Relaxed structures: Hf3Y on amorphous HfO2

The learned potential PET-MAD made the oxide and the electrode by melting and quenching. DFT then relaxed the atoms toward forces of 0.1 eV/Å.

A periodic stack of oxide and electrode (Hf78O84Y12), relaxed in r2SCAN:
174
Lattice="10.5 0 0 0 10.5 0 0 0 24.7733" pbc="T T T"
O 9.692 0.49 0.087
O 6.888 1.083 0.069
O 3.531 4.239 0.13
Hf 2.865 2.254 0.218
O 1.507 6.277 0.42
O 8.404 3.656 0.637
Hf 6.403 3.158 0.683
O 1.26 8.883 0.704
Hf 5.243 0.169 0.907
O 4.013 6.519 1.076
O 4.089 8.99 1.108
Hf 5.847 7.257 1.165
O 9.318 8.561 1.166
O 6.748 9.225 1.18
O 4.668 2.159 1.297
O 9.793 5.63 1.353
Hf 10.321 3.727 1.553
O 2.353 0.776 1.75
Hf 0.213 10.32 1.766
O 7.492 6.373 1.937
O 1.937 3.44 1.986
Hf 0.341 7.272 1.966
O 5.561 4.551 2.162
Hf 3.574 4.792 2.218
O 10.425 1.878 2.517
O 8.755 10.459 2.743
O 6.98 2.547 2.752
Hf 7.914 8.572 2.849
O 5.136 0.199 2.922
O 2.068 7.956 2.919
O 5.843 7.883 3.133
Hf 3.288 9.664 3.21
Hf 7.2 4.793 3.382
O 0.984 5.67 3.494
Hf 1.984 1.926 3.552
O 9.127 3.894 3.646
O 9.495 7.566 3.607
Hf 8.674 1.694 3.744
O 3.638 3.259 3.808
O 1.261 10.355 3.839
O 3.784 5.816 3.954
Hf 5.292 1.974 4.114
O 3.478 0.812 4.553
O 7.282 6.286 4.706
Hf 2.299 6.992 4.673
O 5.986 4.035 4.844
O 3.728 8.468 4.79
O 7.559 8.957 4.793
O 7.012 1.434 5.02
O 0.938 2.719 4.99
Hf 0.271 4.544 5.036
Hf 5.702 7.845 5.237
O 9.418 0.774 5.335
Hf 8.908 7.468 5.63
Hf 4.028 4.434 5.712
O 0.645 7.871 5.682
O 1.969 5.315 5.943
Hf 0.464 9.984 5.941
O 5.61 9.749 6.123
O 4.553 2.374 6.219
O 9.467 5.551 6.152
O 4.805 6.284 6.341
Hf 7.581 0.023 6.354
O 9.183 9.235 6.695
O 2.319 9.999 6.739
Hf 4.098 0.398 6.816
Y 7.066 5.065 6.774
O 7.177 7.423 6.86
Y 0.535 6.562 7.798
Hf 4.869 2.98 8.294
Hf 4.421 5.985 8.537
Hf 9.522 9.301 8.762
Hf 1.967 9.501 8.754
Hf 2.092 4.037 8.882
Hf 7.21 7.58 8.927
Y 7.403 1.444 9.285
Hf 0.194 1.475 9.281
Hf 9.525 4.125 9.459
Hf 4.973 9.667 9.868
Hf 6.714 4.792 9.969
Hf 3.004 1.363 10.137
Hf 1.938 6.698 10.644
Hf 4.008 4.252 11.118
Hf 5.483 7.02 11.445
Hf 0.263 9.645 11.375
Hf 7.546 9.578 11.359
Y 8.873 6.637 11.609
Hf 1.049 3.935 11.656
Hf 5.426 1.481 11.853
Y 9.007 2.062 12.022
Hf 3.128 8.782 12.333
Hf 6.738 4.165 12.968
Y 1.868 1.15 13.203
Hf 2.654 5.763 13.519
Hf 0.592 7.651 13.569
Hf 5.687 9.238 13.76
Hf 8.786 9.849 13.985
Hf 4.296 3.263 14.159
Hf 6.762 1.538 14.318
Hf 9.655 4.637 14.31
Hf 5.113 6.072 14.939
Hf 9.538 1.893 15.214
Y 8.019 7.133 15.268
Hf 3.148 8.177 15.352
Hf 1.504 3.386 15.471
Hf 0.666 9.735 15.632
Y 3.62 0.722 15.921
Hf 6.827 4 16.169
Hf 0.803 6.549 16.36
Y 6.866 10.071 16.64
O 9.358 6.037 16.881
Y 3.533 4.335 17.363
Hf 9.737 3.924 17.489
O 7.32 8.108 17.841
Hf 9.588 0.573 17.875
O 3.125 0.609 18.138
O 7.776 4.399 18.117
Y 5.125 7.366 18.158
Hf 1.53 1.919 18.377
Y 2.034 9.099 18.501
O 5.511 9.843 18.509
Hf 8.263 6.482 18.617
O 10.054 2.459 19.084
O 4.67 2.749 19.291
O 2.39 4.236 19.391
Hf 6.207 4.16 19.517
O 6.457 6.12 19.527
Hf 4.525 0.69 19.611
O 9.805 5.479 19.635
Hf 1.407 6.019 19.584
Hf 7.3 9.545 19.575
O 3.382 6.873 19.775
O 9.164 10.361 19.995
O 2.304 1.583 20.433
O 1.036 7.93 20.375
O 8.421 7.879 20.39
Hf 8.668 1.838 20.539
O 3.402 9.645 20.54
O 6.665 0.785 20.619
O 7.765 3.616 20.719
O 5.772 8.402 20.744
Hf 3.301 3.282 20.854
Hf 10.106 9.015 21.153
O 4.934 4.481 21.265
Hf 9.444 4.805 21.547
O 1.011 5.262 21.55
Hf 3.951 7.786 21.456
O 4.44 1.401 21.611
O 10.062 2.904 21.81
O 0.592 0.073 21.964
Hf 7.129 7.702 22.207
Hf 2.769 0.288 22.255
O 7.894 5.826 22.409
O 8.372 1.129 22.56
Hf 6.208 1.129 22.722
O 5.337 6.872 22.746
O 2.815 3.465 22.797
O 9.031 8.688 22.824
O 3.029 6.303 23.045
O 3.015 8.892 22.979
O 6.498 9.629 23.147
Hf 10.354 1.534 23.277
Hf 4.778 4.92 23.25
O 5.839 3.036 23.466
Hf 1.523 4.984 23.521
O 9.99 5.29 23.516
O 1.752 1.06 23.813
O 4.204 0.76 23.975
O 7.382 7.513 24.355
O 0.675 3.17 24.545
Hf 8.169 9.636 24.457
Hf 8.319 5.707 24.627
O 6.277 5.187 24.653
Hf 2.775 7.826 24.747

A periodic stack of oxide and electrode (Hf78O84Y12), relaxed in r2SCAN:
174
Lattice="10.5 0 0 0 10.5 0 0 0 25.1392" pbc="T T T"
O 2.935 4.618 0.012
Hf 0.973 3.934 0.132
O 0.388 5.91 0.235
O 4.385 9.743 0.21
O 9.411 1.27 0.33
O 9.334 7.961 0.34
O 7.145 9.437 0.259
Hf 7.437 3.864 0.512
Hf 4.439 5.884 0.488
O 3.006 7.325 0.695
O 7.852 5.801 0.825
O 5.468 1.655 1.038
Hf 3.795 2.994 1.216
Hf 0.745 7.609 1.35
O 5.543 7.39 1.397
Hf 7.525 7.804 1.455
O 10.262 3.446 1.777
O 0.743 0.575 1.999
O 7.603 2.831 2.123
O 2.111 3.606 2.067
Hf 4.168 8.769 2.112
O 4.686 4.76 2.171
Hf 9.46 1.619 2.39
O 2.179 8.858 2.371
O 7.846 0.417 2.794
O 0.613 6.093 2.853
O 10.101 8.459 2.894
Hf 6.136 1.604 3.026
O 4.947 10.326 3.06
O 4.238 2.444 3.191
O 7.146 8.366 3.338
Hf 0.827 4.095 3.55
Hf 1.144 9.84 3.736
O 8.142 5.996 3.858
O 4.126 8.12 4.036
O 9.427 2.891 4.127
Hf 4.452 4.292 4.145
O 9.952 0.352 4.255
O 2.592 5.07 4.404
Hf 10.106 6.971 4.441
O 6.405 3.385 4.466
Hf 8.067 9.886 4.589
O 1.332 2.52 4.764
O 2.686 0.01 4.86
O 6.361 0.726 4.911
O 5.066 6.029 4.917
O 1.301 8.052 4.944
Hf 8.238 4.319 5.021
Hf 6.805 7.073 5.043
Hf 4.648 9.79 5.156
O 10.246 5.089 5.252
Hf 3.007 6.872 5.316
O 8.764 8.107 5.425
Hf 9.937 1.773 5.947
O 6.4 8.896 5.88
O 4.189 3.294 6.019
Hf 2.686 1.819 6.066
O 8.603 0.263 6.364
Hf 6.014 2.207 6.374
O 7.372 5.613 6.386
O 8.118 2.837 6.475
O 3.656 8.347 6.611
O 4.492 0.705 6.659
O 1.028 0.781 6.839
Y 1.824 9.365 7.726
Hf 1.042 5.046 7.888
Y 7.548 9.523 7.879
Hf 3.868 3.897 8.126
Hf 3.828 6.878 8.297
Hf 6.834 5.662 8.394
Hf 1.026 2.115 8.619
Y 8.193 2.564 8.723
Hf 4.826 1.129 8.859
Hf 9.768 7.303 8.954
Hf 4.414 9.046 10.34
Hf 2.383 0.73 10.539
Hf 1.808 7.312 10.486
Hf 10.302 9.7 10.519
Hf 9.204 4.952 10.558
Hf 7.392 7.549 10.643
Hf 5.962 3.64 10.714
Y 2.36 4.02 10.934
Hf 4.683 6.222 11.192
Y 7.317 0.247 11.323
Hf 10.119 2.107 11.438
Hf 4.572 1.128 12.384
Hf 9.941 7.245 12.469
Hf 1.979 9.365 12.698
Hf 7.185 5.756 12.983
Hf 5.413 8.529 12.959
Hf 7.595 2.801 13.148
Hf 0.178 4.343 13.234
Hf 9.53 0.175 13.671
Hf 1.977 1.955 13.738
Y 2.701 6.386 13.845
Hf 4.699 3.859 13.899
Hf 8.007 8.271 14.478
Hf 6.353 0.476 14.699
Hf 3.493 9.953 14.854
Hf 9.293 5.563 15.23
Hf 9.636 2.598 15.325
Hf 5.573 6.829 15.403
Y 0.759 8.039 15.92
Hf 1.474 3.649 16.44
Hf 1.12 0.7 16.518
Hf 4.117 1.93 16.491
Y 6.779 3.897 16.616
Hf 3.832 5.009 16.75
Y 8.375 0.24 16.882
Y 5.121 9.506 17.506
Y 7.86 7.4 17.609
O 1.02 7.594 18.055
O 4.245 1.049 18.529
Y 9.498 2.927 18.555
O 1.126 3.635 18.634
O 3.308 5.886 18.624
O 1.138 0.719 18.666
Hf 1.326 5.761 18.804
O 7.376 3.667 18.958
O 8.086 1.151 19.108
Hf 0.543 9.221 19.13
Hf 6.09 1.914 19.236
Hf 2.461 2.071 19.219
Hf 5.046 6.639 19.173
O 8.978 8.172 19.274
O 4.475 8.532 19.461
O 9.661 5.091 19.975
Hf 7.889 9.867 20.032
O 6.01 0.112 20.336
O 6.959 6.313 20.316
O 0.552 7.569 20.62
O 2.111 9.569 20.558
O 1.79 5.214 20.78
O 9.905 9.946 20.803
Hf 7.604 4.38 20.874
Hf 4.129 9.91 20.876
O 3.56 1.38 20.973
Hf 9.187 7.08 20.975
O 1.363 2.508 21.134
O 6.189 2.883 21.108
O 4.412 6.329 21.176
Hf 0.218 4.106 21.591
O 8.974 2.888 21.692
O 7.594 8.446 21.694
Hf 0.815 9.139 22.132
O 8.999 5.452 22.271
Hf 6.013 7.059 22.3
Hf 2.852 5.727 22.37
O 6.453 5.024 22.533
O 4.766 8.948 22.549
O 3.602 3.771 22.634
Hf 2.592 1.926 22.709
O 2.117 7.596 22.768
O 9.834 7.767 22.9
Hf 5.51 3.288 22.975
O 2.273 10.397 23.146
O 7.488 0.286 23.185
O 1.092 4.818 23.218
O 4.625 1.462 23.425
Hf 8.973 1.804 23.468
O 10.044 10.364 23.46
O 0.574 2.291 23.682
O 4.446 6.7 23.736
Hf 8.362 9.054 23.703
O 7.353 7.221 23.901
O 7.096 2.436 24.145
Hf 3.253 8.573 24.115
Hf 9.189 6.102 24.249
O 9.138 3.976 24.493
Hf 5.897 0.472 24.628
O 5.481 4.156 24.964
O 1.346 9.061 25.036
Hf 0.877 0.528 25.076
O 2.447 1.941 25.136

A periodic stack of oxide and electrode (Hf78O84Y12), relaxed in r2SCAN:
174
Lattice="10.5 0 0 0 10.5 0 0 0 24.9877" pbc="T T T"
Hf 5.786 1.516 0.119
Hf 3.31 8.908 0.142
Hf 8.368 9.29 0.133
Hf 5.529 6.47 0.534
O 9.845 7.949 0.494
O 2.083 0.022 0.767
O 4.638 10.39 0.932
O 1.628 5.251 1.14
O 6.867 8.273 1.093
O 7.263 0.433 1.247
O 7.163 5.452 1.238
O 1.809 7.819 1.311
O 9.649 4.82 1.414
O 10.487 2.185 1.644
O 4.106 5.326 1.616
O 9.793 10.203 1.589
O 2.716 2.858 1.684
O 4.342 7.859 1.669
O 5.268 2.357 1.817
Hf 0.77 3.89 2.441
Hf 6.022 9.572 2.406
Hf 2.961 0.744 2.552
Hf 0.13 8.48 2.554
Hf 8.76 1.264 2.658
Hf 2.848 6.625 2.722
O 7.988 3.088 2.795
Hf 4.47 3.734 2.916
O 8.941 7.242 2.997
Hf 8.057 5.115 3.065
O 1.715 9.828 3.275
O 5.874 5.051 3.481
O 1.003 6.85 3.583
O 4.521 10.41 3.578
O 2.549 4.536 3.671
O 7.658 10.292 3.687
O 10.087 4.427 4.013
O 2.168 1.799 4.068
O 6.136 8.329 4.111
O 3.701 7.263 4.345
O 10.005 9.247 4.393
O 9.784 1.442 4.463
Hf 8.188 8.195 4.622
O 4.647 2.881 4.725
O 7.474 6.206 4.88
Hf 5.318 6.241 5.119
Hf 1.087 0.039 5.182
Hf 2.785 3.3 5.546
Hf 0.418 6.091 5.454
Hf 4.994 9.586 5.481
Hf 8.413 0.675 5.91
Hf 10.033 3.117 5.896
O 6.227 0.612 5.954
O 3.062 9.949 5.952
O 7.964 2.943 6.063
O 3.609 5.348 6.122
O 9.384 7.152 6.077
O 1.182 4.346 6.271
O 1.455 1.742 6.444
Hf 5.964 2.667 6.442
O 5.936 4.756 6.443
O 5.192 7.798 6.52
O 8.005 9.234 6.47
Y 2.798 7.671 6.905
Y 8.004 5.512 7.009
O 3.896 2.745 7.223
Hf 9.959 8.72 7.386
Hf 3.228 0.764 7.745
Hf 4.439 4.899 8.05
Hf 0.168 1.05 8.176
Hf 6.637 0.174 8.251
Hf 0.516 4.503 8.374
Hf 8.314 2.654 8.573
Y 5.49 7.75 8.895
Hf 5.346 2.465 9.602
Hf 2.55 6.321 9.839
Hf 1.488 9.314 9.902
Hf 7.074 5.224 10.124
Hf 9.978 6.842 10.07
Hf 9.126 9.658 10.137
Hf 4.443 10.276 10.356
Y 2.155 2.457 10.554
Hf 7.275 1.024 11.07
Hf 9.691 3.957 11.132
Hf 4.368 4.893 11.823
Hf 6.739 8.559 11.887
Hf 10.117 1.212 12.335
Hf 3.557 7.821 12.305
Hf 7.079 3.551 12.51
Hf 1.233 5.608 12.47
Hf 4.734 1.736 12.608
Hf 8.602 6.157 12.63
Hf 0.292 8.611 12.653
Hf 2.353 0.13 13.162
Hf 1.986 2.901 13.851
Hf 5.883 6.56 13.931
Hf 7.643 0.88 14.03
Hf 9.531 3.538 14.336
Hf 5.217 9.556 14.267
Hf 8.306 8.447 14.434
Hf 3.15 5.601 14.684
Hf 5.406 3.506 14.827
Hf 2.308 8.594 15.003
Hf 0.003 0.315 15.112
Y 0.266 6.656 15.968
Y 3.61 0.884 16.429
Y 7.706 5.678 16.491
Y 4.57 7.59 16.957
Y 7.321 2.241 17.083
Y 0.393 2.791 17.162
Y 7.548 9.313 17.216
Y 4.305 4.152 17.658
Hf 0.639 9.587 17.909
O 2.716 9.398 18.039
O 0.423 7.484 18.187
O 8.982 2.85 18.592
O 8.072 5.539 18.763
O 5.575 8.697 18.832
O 4.148 1.094 18.872
O 4.543 6.15 18.924
O 9.296 9.663 18.931
O 7.22 0.718 19.013
O 0.76 1.118 19.037
O 6.22 3.318 19.01
O 2.903 4.023 19.385
Hf 6.492 6.764 19.431
Hf 3.91 9.534 19.628
Hf 9.32 1.107 19.654
Hf 2.473 2.079 19.732
Hf 10.2 6.858 19.918
Hf 5.678 1.713 20.149
Hf 7.98 3.985 20.081
Hf 7.35 9.36 20.176
Hf 3.123 5.824 20.349
O 8.407 7.593 20.547
O 1.131 5.609 20.734
O 3.165 7.993 20.78
O 2.589 0.148 20.908
O 5.5 10.296 20.98
O 6.663 5.276 21.131
O 0.363 8.275 21.109
O 9.351 2.681 21.156
O 9.239 5.264 21.232
O 4.107 2.292 21.262
O 8.486 0.271 21.358
O 6.163 7.819 21.366
O 1.549 2.719 21.538
O 6.776 2.696 21.648
O 4.043 5.07 21.809
Hf 1.838 9.046 22.07
Hf 0.286 4.146 22.184
Hf 7.892 6.639 22.296
Hf 2.856 1.449 22.721
Hf 5.523 4.189 22.691
Hf 8.288 1.695 22.813
Hf 5.72 9.193 22.806
O 1.196 0.176 23.143
O 3.749 10.003 23.261
O 7.68 8.35 23.439
O 6.616 0.355 23.565
O 1.526 4.99 23.62
O 9.598 3.185 23.653
O 6.884 5.491 23.68
O 9.485 5.934 23.713
O 1.908 7.894 23.763
O 4.353 2.498 23.884
O 4.876 7.862 24.134
O 9.224 0.454 24.153
O 1.791 2.42 24.22
O 4.568 5.011 24.315
O 7.137 2.893 24.356
Hf 8.418 4.526 24.826
Hf 0.706 6.59 24.785
Hf 2.903 4.024 24.931
Hf 0.509 0.995 24.973
